Relaxed structures from a DFT study of these cases:
- Sn on Ga's site with added H near the interface of amorphous Al2O3 on amorphous InGaZnO4
- Sn on Ga's site near the interface of amorphous Al2O3 on amorphous InGaZnO4

They can include metastable forms and reference structures, such as a clean host or a free molecule. Learned potentials proposed many of the starting structures, and made any amorphous part.

A periodic cell (Al52Ga19HIn20O158SnZn20, charge +4), relaxed in r2SCAN:
271
Lattice="11 0 0 0 11 0 0 0 25.6374" pbc="T T T"
Ga 8.262 3.693 0.227
O 7.535 9.457 0.24
O 0.257 9.915 0.232
In 2.544 3.922 0.493
Zn 6.878 0.198 0.728
Zn 3.509 0.545 0.684
O 5.664 7.179 0.694
Ga 5.64 5.255 1.006
O 8.955 5.268 1
In 10.937 6.125 1.045
In 9.396 9.12 1.009
O 5.802 3.191 1.148
In 3.513 7.489 1.112
O 1.36 7.729 1.133
O 3.804 5.361 1.327
O 9.089 2.748 1.617
O 3.046 2.178 1.688
Zn 0.015 2.874 1.688
O 3.28 9.897 1.691
O 0.332 0.944 1.76
Zn 1.416 9.671 1.849
O 0.895 4.519 2.138
O 5.786 0.257 2.431
O 9.659 7.487 2.39
O 8.754 10.583 2.482
Ga 5.724 2.108 2.554
O 6.373 5.511 2.769
Zn 8.445 5.784 2.833
O 4.186 7.763 3.101
Ga 10.344 0.248 3.153
Ga 2.813 2.035 3.486
Zn 8.848 2.84 3.522
O 0.414 9.712 3.525
In 4.058 9.938 3.62
O 1.162 6.758 3.727
O 7.109 2.133 3.795
Ga 10.756 7.92 3.783
O 4.576 2.712 3.892
Zn 4.963 4.702 3.901
Ga 1.333 4.922 3.932
In 6.027 7.338 3.97
In 7.262 10.945 4.121
O 9.372 4.566 4.155
O 1.544 3.07 4.262
O 2.882 0.5 4.491
O 10.062 1.486 4.488
Zn 2.95 7.112 4.495
O 3.209 5.179 4.562
O 5.853 9.393 4.628
O 7.928 6.956 4.673
O 2.95 8.854 5.285
Ga 5.822 2.499 5.441
O 8.721 10.154 5.395
O 6.211 4.316 5.452
Zn 1.191 9.577 5.482
Zn 0.146 2.958 5.596
O 10.619 8.18 5.579
In 8.243 5.073 5.787
O 0.856 4.993 5.942
O 5.141 6.794 5.876
O 6.736 1.025 6.001
In 8.5 8.301 6.239
In 2.814 4.174 6.4
In 9.657 0.625 6.51
Zn 2.939 1.002 6.471
O 4.263 2.526 6.556
In 4.676 8.655 6.596
Zn 0.199 6.641 6.691
O 0.51 10.668 6.922
O 1.614 2.524 7.029
O 9.776 2.724 6.975
O 9.237 6.516 7.118
Zn 5.658 5.44 7.233
O 4.297 10.657 7.151
O 6.842 8.91 7.524
O 7.465 4.555 7.686
In 6.435 0.071 7.815
O 1.197 7.846 7.814
O 4.017 4.599 8.12
O 8.465 0.56 8.271
In 8.174 2.74 8.411
Ga 0.556 9.498 8.358
Ga 4.378 2.683 8.504
In 0.418 3.169 8.633
O 4.075 8.362 8.637
O 6.118 2.034 8.706
Zn 8.578 5.76 8.777
Ga 3.748 10.291 8.942
O 3.314 1.232 9.054
O 5.921 6.223 9.119
O 9.732 4.255 9.364
Zn 2.309 7.621 9.365
In 6.313 8.233 9.48
O 10.07 9.393 9.456
O 1.988 9.886 9.507
O 10.927 1.401 9.567
O 5.518 10.274 9.685
Zn 1.637 0.739 10.049
Ga 4.573 5.324 10.01
O 1.729 3.971 10.098
O 8.318 7.083 10.13
In 9.3 0.287 10.297
O 4.569 3.448 10.367
O 8.145 2.243 10.501
O 0.535 7 10.459
Ga 9.95 7.886 10.544
Zn 6.221 2.135 10.712
O 3.268 6.567 10.657
Ga 2.942 3.044 11.24
In 9.444 3.592 11.316
O 7.621 10.65 11.378
In 1.467 5.531 11.591
Zn 5.246 10.592 11.628
O 2.361 1.398 11.733
Zn 7.278 6.207 11.655
O 5.375 5.749 11.799
O 6.442 8.127 11.835
O 3.856 9.284 11.868
Ga 4.55 7.475 11.97
O 10.612 0.146 12.068
O 5.333 1.378 12.21
O 9.498 8.477 12.286
O 0.044 3.112 12.401
O 8.281 4.813 12.467
O 2.843 4.262 12.615
Ga 0.894 1.317 12.812
Sn 7.803 9.404 12.836
Ga 10.877 9.636 13.105
O 1.012 8.164 13.282
Ga 2.719 9.054 13.323
Zn 4.461 4.864 13.403
O 0.369 5.466 13.415
O 3.63 7.28 13.517
Ga 6.086 1.956 13.74
O 7.945 2.119 13.789
O 1.507 10.591 13.812
O 6.001 3.788 13.927
Al 7.826 4.072 14.032
Al 0.048 3.834 14.103
O 6.486 9.925 14.183
Al 0.65 6.85 14.432
O 9.496 9.996 14.415
O 0.508 2.028 14.468
H 5.954 8.121 14.724
O 9.425 3.791 14.929
In 9.38 1.185 15.011
O 7.468 5.599 15.023
O 3.184 9.16 15.146
O 10.182 7.226 15.337
O 5.434 1.339 15.381
O 4.175 5.574 15.373
Al 3.656 7.389 15.376
O 1.976 6.608 15.522
O 5.662 7.546 15.454
Al 1.95 10.333 15.63
O 3.091 3.248 15.747
Al 6.299 10.812 15.721
O 0.757 4.148 15.836
Al 5.857 5.614 15.884
Al 9.801 8.934 15.878
Al 2.497 4.924 16.007
Al 8.704 6.436 15.997
Al 1.387 2.407 16.105
O 7.926 0.242 16.312
O 2.222 0.897 16.284
O 8.235 8.181 16.344
O 0.399 9.625 16.311
Al 4.625 2.648 16.392
O 10.52 1.876 16.691
Al 9.768 3.558 16.762
O 5.782 4.003 16.766
O 5.572 9.681 16.855
Al 6.59 8.167 17.027
O 8.965 5.156 17.215
O 8.091 2.793 17.307
O 3.869 7.584 17.299
O 6.658 6.309 17.435
Al 7.274 4.314 17.676
O 2.69 10.076 17.67
O 2.44 5.16 17.783
Al 4.162 9.234 17.836
Al 7.904 1.129 17.864
O 4.285 1.84 17.9
O 1.566 2.549 18.042
Al 2.618 0.974 18.14
Al 0.923 9.545 18.063
Al 2.675 6.803 18.353
O 10.367 3.54 18.535
O 1.319 7.893 18.511
O 10.184 9.079 18.635
O 6.477 0.496 18.671
Al 10.881 1.76 18.651
Al 1.196 4.237 18.717
O 0.873 0.176 18.812
O 6.808 8.444 18.775
O 9.313 0.816 18.853
O 0.173 5.713 19.055
Al 7.222 6.726 19.219
Al 9.476 5.014 19.297
Al 10.691 7.433 19.307
O 7.496 4.709 19.384
O 8.97 6.79 19.396
Al 5.088 1.468 19.468
O 4.552 9.288 19.624
Al 9.456 10.282 19.707
Al 6.374 9.926 19.82
O 3.321 0.84 19.88
O 3.431 6.683 19.946
O 0.461 1.889 20.436
O 5.943 2.772 20.449
O 1.94 4.168 20.372
O 5.927 6.343 20.375
O 7.971 10.163 20.559
Al 0.98 0.164 20.714
Al 4.827 7.727 20.747
Al 6.125 4.58 20.817
O 5.542 0.312 20.894
O 2.073 9.721 20.854
O 9.755 4.645 21.006
O 0.117 7.444 21.047
Al 3.759 10.443 20.953
Al 2.958 5.434 21.087
O 10.456 10.325 21.105
Al 1.32 2.931 21.504
O 6.18 8.745 21.48
O 4.381 4.559 21.692
Al 6.56 1.619 21.809
Al 1.683 8.175 21.811
Al 0.041 5.703 21.879
O 3.602 8.175 22.026
O 1.799 6.259 22.147
O 8.22 2.288 22.233
Al 7.571 9.58 22.174
O 7.164 4.815 22.314
Al 8.814 4.099 22.41
O 0.993 0.465 22.529
O 2.71 2.399 22.51
O 0.479 3.949 22.643
O 3.858 10.874 22.777
Al 4.132 3.328 22.943
Al 10.603 10.229 22.888
O 6.998 0.087 23.048
O 9.054 9.046 23
O 5.588 2.338 23.142
O 9.775 5.904 23.128
Al 2.465 0.807 23.32
O 0.781 8.861 23.281
Al 6.566 5.738 23.707
O 5.005 6.416 23.672
Al 4.141 7.9 23.664
Al 8.623 1.605 23.842
Al 9.257 7.434 23.768
Al 5.34 10.808 23.763
O 9.975 0.495 24.186
O 9.296 3.474 24.169
O 7.562 7.137 24.214
Al 0.08 3.888 24.323
O 5.363 9.102 24.255
O 4.039 3.437 24.705
O 2.826 8.064 24.794
O 2.118 0.519 24.98
Al 5.681 2.593 25.027
Al 1.042 8.411 25.019
O 6.666 4.573 25.077
O 7.488 1.921 25.201
O 1.004 5.126 25.152
O 10.265 7.667 25.206
Al 6.534 8.19 25.22
O 5.181 0.77 25.267
O 0.565 2.565 25.376
Al 0.41 0.742 25.515

A periodic cell (Al52Ga19HIn20O158SnZn20, charge +4), relaxed in r2SCAN:
271
Lattice="11 0 0 0 11 0 0 0 25.6374" pbc="T T T"
O 7.568 9.473 0.24
O 0.275 9.914 0.235
Ga 8.285 3.751 0.256
In 2.591 3.965 0.498
O 5.699 7.173 0.642
Zn 6.927 0.23 0.712
Zn 3.536 0.561 0.694
In 9.416 9.106 1.045
Ga 5.692 5.29 1.079
O 8.985 5.309 1.088
In 3.584 7.527 1.077
O 1.407 7.731 1.147
O 5.846 3.241 1.169
In 10.978 6.15 1.164
O 3.843 5.397 1.348
O 9.136 2.785 1.618
Zn 0.061 2.897 1.644
O 3.341 9.842 1.631
O 0.39 0.972 1.733
O 3.081 2.216 1.671
Zn 1.465 9.665 1.829
O 0.953 4.499 2.192
O 5.816 0.317 2.39
O 8.777 10.649 2.433
O 9.661 7.551 2.519
Ga 5.798 2.156 2.582
O 6.423 5.579 2.858
Zn 8.467 5.846 2.94
Ga 10.352 0.323 3.089
O 4.343 7.724 3.081
Ga 2.865 2.067 3.472
Zn 8.885 2.911 3.526
O 0.395 9.759 3.481
In 4.276 9.933 3.509
O 1.053 6.735 3.732
O 7.184 2.147 3.799
O 4.616 2.749 3.91
Zn 5.009 4.757 3.975
Ga 1.358 4.895 3.988
Ga 10.738 8.012 3.956
In 7.364 10.957 4.103
O 9.412 4.596 4.226
Zn 2.883 7.147 4.193
O 2.95 0.439 4.286
In 6.095 7.371 4.254
O 1.638 3.049 4.372
O 10.122 1.521 4.473
O 6.015 9.428 4.511
O 3.233 5.242 4.598
O 7.996 6.962 4.954
Zn 1.582 10.22 5.013
O 2.94 8.853 5.055
O 8.786 10.118 5.428
Ga 5.755 2.503 5.491
O 6.24 4.3 5.535
Zn 0.181 3.001 5.678
O 10.707 8.231 5.764
O 6.613 0.968 5.908
O 0.9 4.968 5.941
In 8.339 5.06 5.92
O 5.143 6.845 6.106
In 9.762 0.611 6.448
In 2.851 4.2 6.469
O 4.199 2.498 6.635
In 8.701 8.321 6.564
Zn 0.337 6.623 6.692
O 0.834 10.844 6.707
In 3.945 8.341 6.816
Zn 2.788 1.027 6.928
O 9.762 2.711 7.031
O 1.564 2.629 7.202
O 4.142 10.463 7.156
Zn 5.763 5.471 7.348
O 9.455 6.378 7.297
O 1.788 7.748 7.542
In 6.378 10.892 7.61
O 7.043 8.88 7.727
O 7.486 4.572 7.798
Ga 0.815 9.34 7.81
O 8.466 0.493 8.115
O 4.122 4.662 8.161
In 8.087 2.649 8.472
O 6.113 1.885 8.649
Ga 4.457 2.695 8.591
O 10.138 9.092 8.562
In 0.249 3.136 8.754
O 4.206 8.321 8.923
O 3.293 1.193 9.044
Zn 8.655 5.709 8.96
Ga 3.826 10.251 9.016
O 1.969 9.811 9.286
O 6.111 6.215 9.48
Zn 2.346 7.667 9.486
O 9.507 4.026 9.583
In 6.449 8.356 9.648
O 10.903 1.316 9.74
O 5.555 10.412 9.682
Zn 1.604 0.602 9.938
In 9.36 10.96 9.977
O 1.635 3.937 10.095
Ga 4.59 5.292 10.094
O 0.62 6.93 10.239
O 8.512 7.199 10.236
Ga 10.177 8.029 10.159
O 4.477 3.42 10.37
O 8.121 1.758 10.483
Zn 6.335 1.007 10.584
O 3.237 6.496 10.733
O 7.734 10.113 11.017
Ga 2.866 3.042 11.194
O 10.455 9.545 11.213
In 9.139 3.16 11.52
Zn 7.164 6.066 11.452
In 1.349 5.474 11.558
O 2.298 1.315 11.705
O 5.272 5.683 11.93
O 6.321 8.021 11.923
O 3.532 9.233 11.862
Ga 4.453 7.425 11.993
Zn 3.854 0.057 12.102
O 5.271 1.239 12.203
O 10.954 3.126 12.368
O 8.157 4.746 12.394
O 2.728 4.195 12.608
Sn 7.49 9.433 12.802
Ga 0.835 1.422 12.911
Ga 10.767 9.761 13.013
O 10.155 0.572 13.129
O 0.35 5.493 13.424
O 0.736 8.161 13.409
Ga 2.48 8.85 13.353
Zn 4.291 4.86 13.463
O 3.502 7.215 13.532
O 7.784 2.221 13.601
Ga 5.934 2.037 13.682
O 1.484 10.594 13.698
O 5.864 3.839 14.038
Al 7.722 4.118 13.996
O 9.166 9.237 13.961
Al 0.088 3.874 14.075
O 6.255 10.057 14.13
O 1.027 2.396 14.393
Al 0.534 6.806 14.545
H 5.865 8.109 14.68
O 9.415 3.681 14.833
In 9.25 1.368 14.889
O 7.435 5.578 15.03
O 3.05 9.124 15.123
O 5.378 1.401 15.365
O 4.119 5.589 15.438
Al 3.603 7.386 15.413
O 5.585 7.556 15.424
O 10.093 7.072 15.5
O 1.919 6.617 15.573
Al 1.852 10.344 15.575
Al 9.669 8.814 15.684
Al 6.207 10.863 15.697
O 3.075 3.312 15.86
Al 5.822 5.561 15.879
O 0.645 4.223 15.984
Al 1.428 2.442 16.118
Al 2.444 4.959 16.094
Al 8.534 6.431 16.148
O 7.917 0.214 16.154
O 0.218 9.647 16.175
O 2.203 0.882 16.255
O 8.133 8.225 16.318
Al 4.603 2.672 16.434
O 10.558 1.865 16.53
Al 9.878 3.58 16.699
O 5.767 4 16.837
O 5.489 9.716 16.825
Al 6.501 8.201 16.997
O 8.11 2.699 17.196
O 8.923 5.063 17.214
O 3.854 7.591 17.317
O 6.709 6.348 17.358
O 2.596 10.034 17.618
Al 7.31 4.175 17.676
Al 7.925 1.052 17.77
Al 4.096 9.254 17.836
O 4.265 1.788 17.896
O 2.442 5.166 17.853
O 1.548 2.523 18.044
Al 0.808 9.527 17.984
Al 2.583 0.933 18.128
Al 2.643 6.823 18.374
O 1.258 7.881 18.439
O 10.343 3.488 18.52
O 6.491 0.472 18.611
Al 10.876 1.738 18.645
Al 1.172 4.222 18.728
O 6.76 8.443 18.744
O 10.147 9.062 18.654
O 0.839 0.151 18.785
O 9.318 0.779 18.784
O 0.138 5.684 19.036
Al 7.195 6.721 19.167
Al 9.45 4.979 19.283
O 8.938 6.761 19.335
Al 10.659 7.41 19.284
O 7.481 4.661 19.36
Al 5.088 1.44 19.456
O 4.523 9.286 19.607
Al 9.448 10.278 19.708
Al 6.362 9.913 19.802
O 3.291 0.8 19.868
O 3.394 6.703 19.963
O 5.904 6.32 20.317
O 0.463 1.874 20.429
O 5.94 2.749 20.443
O 1.916 4.162 20.382
O 7.958 10.162 20.544
Al 0.981 0.148 20.703
Al 4.82 7.715 20.732
Al 6.119 4.566 20.802
O 2.052 9.697 20.85
O 5.538 0.296 20.856
O 9.746 4.643 20.998
O 0.107 7.428 21.02
Al 3.743 10.412 20.954
Al 2.943 5.427 21.088
O 10.44 10.348 21.108
O 6.183 8.722 21.448
Al 1.308 2.917 21.516
O 4.376 4.553 21.674
Al 6.57 1.604 21.815
Al 1.668 8.159 21.805
Al 0.037 5.704 21.862
O 3.607 8.2 22.014
O 1.796 6.259 22.153
Al 7.563 9.572 22.161
O 8.23 2.3 22.253
O 7.158 4.828 22.303
Al 8.812 4.121 22.412
O 1.008 0.456 22.524
O 2.713 2.406 22.517
O 0.476 3.955 22.649
O 3.866 10.88 22.767
Al 4.143 3.333 22.941
Al 10.6 10.233 22.887
O 6.968 0.075 23.014
O 9.052 9.055 23.001
O 5.602 2.351 23.139
O 9.787 5.916 23.125
Al 2.476 0.81 23.317
O 0.758 8.842 23.282
O 5.012 6.421 23.627
Al 4.152 7.91 23.646
Al 6.577 5.751 23.709
Al 9.282 7.447 23.781
Al 5.339 10.818 23.768
Al 8.678 1.671 23.871
O 9.995 0.513 24.188
O 9.308 3.511 24.188
O 7.578 7.152 24.196
Al 0.099 3.928 24.336
O 5.372 9.108 24.254
O 4.071 3.469 24.703
O 2.831 8.054 24.77
O 2.146 0.518 24.98
Al 5.708 2.621 25.034
Al 1.049 8.396 25.023
O 6.706 4.607 25.093
O 7.512 1.943 25.211
O 1.002 5.146 25.215
O 10.272 7.655 25.247
Al 6.57 8.216 25.206
O 5.198 0.796 25.26
O 0.584 2.572 25.345
Al 0.437 0.745 25.497

A periodic cell (Al52Ga19HIn20O158SnZn20, charge +1, net moment 1 μB), relaxed in r2SCAN:
271
Lattice="11 0 0 0 11 0 0 0 25.6374" pbc="T T T"
O 7.549 9.477 0.212
O 0.274 9.928 0.217
Ga 8.287 3.714 0.287
In 2.544 3.93 0.491
Zn 6.955 0.247 0.723
Zn 3.545 0.546 0.688
O 5.668 7.191 0.665
Ga 5.655 5.271 0.997
O 8.947 5.317 0.986
In 9.409 9.126 0.994
O 5.824 3.206 1.138
In 10.928 6.131 1.05
In 3.522 7.499 1.105
O 1.366 7.737 1.121
O 3.815 5.373 1.296
O 9.091 2.657 1.584
O 3.098 2.191 1.674
Zn 10.994 2.892 1.697
O 3.29 9.892 1.674
O 0.386 0.956 1.762
Zn 1.423 9.677 1.845
O 0.921 4.526 2.115
O 5.798 0.271 2.393
O 9.668 7.514 2.382
O 8.765 10.603 2.435
Ga 5.712 2.12 2.543
O 6.375 5.523 2.754
Zn 8.455 5.793 2.833
Ga 10.349 0.268 3.127
O 4.194 7.759 3.093
Ga 2.814 2.046 3.466
Zn 8.843 2.869 3.482
O 0.413 9.725 3.512
In 4.059 9.935 3.612
O 1.158 6.752 3.709
O 7.11 2.149 3.761
Ga 10.761 7.927 3.783
O 4.574 2.72 3.896
Zn 4.975 4.717 3.908
Ga 1.335 4.917 3.928
In 6.041 7.343 3.978
In 7.271 10.959 4.083
O 1.515 3.056 4.214
O 9.405 4.574 4.152
O 2.89 0.51 4.465
O 10.059 1.493 4.469
Zn 2.946 7.109 4.482
O 3.209 5.169 4.559
O 5.859 9.408 4.606
O 7.945 6.951 4.665
O 2.949 8.859 5.27
Ga 5.839 2.527 5.435
O 6.242 4.331 5.421
O 8.724 10.151 5.352
Zn 1.192 9.589 5.471
Zn 0.151 2.967 5.581
O 10.638 8.176 5.574
In 8.27 5.058 5.8
O 0.871 4.979 5.941
O 5.149 6.803 5.875
O 6.76 1.043 5.952
In 8.523 8.302 6.229
Zn 2.973 1.047 6.431
In 2.846 4.195 6.43
In 9.661 0.638 6.467
O 4.311 2.552 6.597
In 4.671 8.668 6.581
Zn 0.206 6.627 6.699
O 0.496 10.657 6.919
O 1.635 2.528 7.02
O 9.77 2.76 6.968
O 9.246 6.517 7.13
O 4.293 10.691 7.101
Zn 5.682 5.483 7.257
O 6.848 8.916 7.497
In 6.463 0.061 7.73
O 7.447 4.563 7.695
O 1.242 7.802 7.818
O 4.048 4.647 8.119
O 8.502 0.548 8.223
Ga 0.589 9.443 8.322
In 8.156 2.75 8.442
Ga 4.474 2.72 8.574
In 0.38 3.268 8.568
O 4.153 8.422 8.645
O 6.168 1.978 8.728
Zn 8.54 5.796 8.792
Ga 3.812 10.34 8.904
O 3.389 1.269 9.127
O 5.952 6.253 9.186
O 9.69 4.277 9.387
Zn 2.373 7.667 9.361
O 2.027 9.939 9.437
In 6.255 8.32 9.475
O 10.122 9.361 9.451
O 10.984 1.507 9.572
O 5.548 10.424 9.68
Zn 1.664 0.804 9.899
Ga 4.584 5.345 10.029
O 1.65 4.001 10.115
In 9.451 0.268 10.206
O 8.302 7.104 10.176
O 4.506 3.504 10.364
O 8.229 2.119 10.482
Zn 6.469 1.141 10.616
O 0.508 7.051 10.568
Ga 9.92 7.899 10.608
O 3.261 6.579 10.677
Ga 2.908 3.106 11.194
O 7.732 10.632 11.181
In 9.427 3.532 11.314
In 1.434 5.559 11.611
Zn 7.228 6.133 11.563
O 2.425 1.377 11.74
O 6.279 8.16 11.73
Zn 3.999 0.094 11.879
O 5.349 5.761 11.86
O 3.578 9.288 11.881
O 10.665 0.115 12.047
Ga 4.473 7.495 11.952
O 5.365 1.29 12.208
O 9.367 8.546 12.327
O 0.036 3.053 12.412
O 8.272 4.782 12.457
O 2.786 4.24 12.642
Sn 7.565 9.425 12.662
Ga 0.898 1.286 12.821
Ga 10.762 9.636 13.149
Zn 4.443 4.833 13.377
O 0.869 8.145 13.39
Ga 2.574 8.946 13.391
O 0.341 5.432 13.462
O 3.579 7.268 13.523
Ga 6.071 1.964 13.712
O 7.927 2.095 13.772
O 1.511 10.584 13.84
O 5.992 3.785 13.969
Al 7.832 4.058 14.024
Al 0.063 3.789 14.108
O 6.471 9.9 14.202
O 0.592 2.034 14.478
Al 0.593 6.796 14.509
O 9.572 10.066 14.541
H 5.956 8.138 14.731
O 9.43 3.716 14.928
In 9.354 1.176 15.031
O 7.489 5.579 15.029
O 3.152 9.124 15.181
O 5.412 1.334 15.365
O 4.176 5.562 15.381
O 10.166 7.2 15.442
Al 3.656 7.366 15.393
O 5.658 7.536 15.441
O 1.971 6.581 15.543
Al 1.941 10.323 15.655
Al 6.284 10.811 15.713
O 3.096 3.237 15.765
O 0.746 4.131 15.88
Al 5.869 5.582 15.86
Al 9.818 8.939 15.935
Al 2.503 4.908 16.029
Al 1.401 2.388 16.124
Al 8.657 6.448 16.066
O 7.89 0.246 16.326
O 2.246 0.881 16.31
Al 4.629 2.633 16.405
O 8.223 8.209 16.369
O 0.439 9.587 16.369
O 10.537 1.848 16.692
Al 9.794 3.537 16.764
O 5.786 3.99 16.779
O 5.554 9.678 16.847
Al 6.574 8.169 17.02
O 8.957 5.113 17.214
O 8.098 2.76 17.312
O 3.885 7.566 17.317
O 6.69 6.306 17.403
Al 7.289 4.279 17.678
O 2.71 10.074 17.715
O 2.48 5.139 17.801
Al 7.897 1.106 17.88
O 4.297 1.832 17.921
Al 4.17 9.218 17.856
O 1.575 2.541 18.055
Al 0.954 9.529 18.11
Al 2.628 0.963 18.168
Al 2.693 6.783 18.379
O 10.363 3.509 18.543
O 1.354 7.883 18.552
O 6.473 0.469 18.684
Al 10.885 1.749 18.661
Al 1.188 4.244 18.712
O 10.206 9.066 18.657
O 0.878 0.175 18.827
O 6.785 8.429 18.769
O 9.317 0.793 18.854
O 0.161 5.709 18.958
Al 7.228 6.714 19.209
Al 9.495 5.014 19.278
Al 10.705 7.407 19.328
O 7.494 4.692 19.378
O 8.965 6.781 19.365
Al 5.095 1.441 19.495
O 4.554 9.27 19.637
Al 9.469 10.265 19.722
Al 6.372 9.904 19.836
O 3.33 0.818 19.903
O 3.447 6.67 19.97
O 0.468 1.893 20.444
O 1.927 4.185 20.374
O 5.935 6.325 20.36
O 5.972 2.745 20.452
O 7.976 10.14 20.555
Al 0.978 0.173 20.733
Al 6.138 4.563 20.814
Al 4.841 7.706 20.762
O 2.045 9.713 20.845
O 5.548 0.287 20.905
O 9.786 4.658 20.988
Al 3.745 10.394 20.98
Al 2.958 5.432 21.116
O 0.101 7.44 21.054
O 10.443 10.368 21.128
Al 1.315 2.948 21.505
O 6.204 8.717 21.474
O 4.392 4.531 21.663
Al 6.588 1.602 21.827
Al 1.654 8.15 21.799
Al 0.067 5.742 21.868
O 3.612 8.242 22.007
O 8.245 2.302 22.244
O 1.837 6.258 22.191
Al 7.577 9.573 22.179
O 7.181 4.823 22.303
Al 8.852 4.15 22.409
O 1.009 0.47 22.541
O 2.712 2.413 22.505
O 0.477 3.955 22.648
O 3.858 10.889 22.785
Al 4.144 3.328 22.936
Al 10.612 10.238 22.903
O 6.982 0.072 23.027
O 9.062 9.056 23.009
O 5.6 2.345 23.133
O 9.773 5.9 23.118
Al 2.475 0.827 23.328
O 0.788 8.869 23.28
O 5.011 6.427 23.584
Al 4.142 7.904 23.644
Al 6.566 5.747 23.694
Al 9.265 7.434 23.763
Al 5.344 10.814 23.768
Al 8.69 1.687 23.866
O 9.999 0.523 24.195
O 9.317 3.496 24.18
O 7.561 7.152 24.192
O 5.363 9.106 24.244
Al 0.097 3.913 24.331
O 4.048 3.446 24.693
O 2.837 8.067 24.782
O 2.142 0.54 24.988
Al 5.705 2.614 25.018
Al 1.052 8.413 25.013
O 6.669 4.582 25.06
O 1.011 5.155 25.146
O 7.497 1.934 25.178
O 10.277 7.676 25.191
Al 6.543 8.208 25.21
O 5.197 0.787 25.256
O 0.595 2.586 25.374
Al 0.438 0.76 25.53
